Relaxed crystal structures

CoPd (P-6m2), relaxed in r2SCAN:
{"group": "P-6m2", "cell": {"a": 2.667, "c": 4.246}, "sites": [["Co", "1a", 0, 0, 0], ["Pd", "1d", "1/3", "2/3", 0.5]]}

Co6IrPd (P-6m2), relaxed in r2SCAN:
{"group": "P-6m2", "cell": {"a": 5.159, "c": 4.101}, "sites": [["Ir", "1a", 0, 0, 0], ["Co", "3j", 0.5074, 0.4926, 0], ["Pd", "1d", "1/3", "2/3", 0.5], ["Co", "3k", 0.826, 0.174, 0.5]]}

TiTaCo6 (Amm2), relaxed in r2SCAN:
{"group": "Amm2", "cell": {"a": 4.26, "b": 4.894, "c": 9.193}, "sites": [["Ti", "2a", 0, 0, 0], ["Ta", "2b", 0.5, 0, 0.3789], ["Co", "2a", 0, 0, 0.5349], ["Co", "2b", 0.5, 0, 0.8466], ["Co", "4d", 0, 0.2438, 0.2626], ["Co", "4e", 0.5, 0.2413, 0.1176]]}

Fe3Co3Pt2 (P-6m2), relaxed in r2SCAN:
{"group": "P-6m2", "cell": {"a": 5.241, "c": 4.243}, "sites": [["Pt", "1a", 0, 0, 0], ["Co", "3j", 0.5135, 0.4865, 0], ["Pt", "1d", "1/3", "2/3", 0.5], ["Fe", "3k", 0.8333, 0.1667, 0.5]]}

Co6RhPd (P-6m2), relaxed in r2SCAN:
{"group": "P-6m2", "cell": {"a": 5.158, "c": 4.086}, "sites": [["Rh", "1a", 0, 0, 0], ["Co", "3j", 0.5088, 0.4912, 0], ["Pd", "1d", "1/3", "2/3", 0.5], ["Co", "3k", 0.8252, 0.1748, 0.5]]}
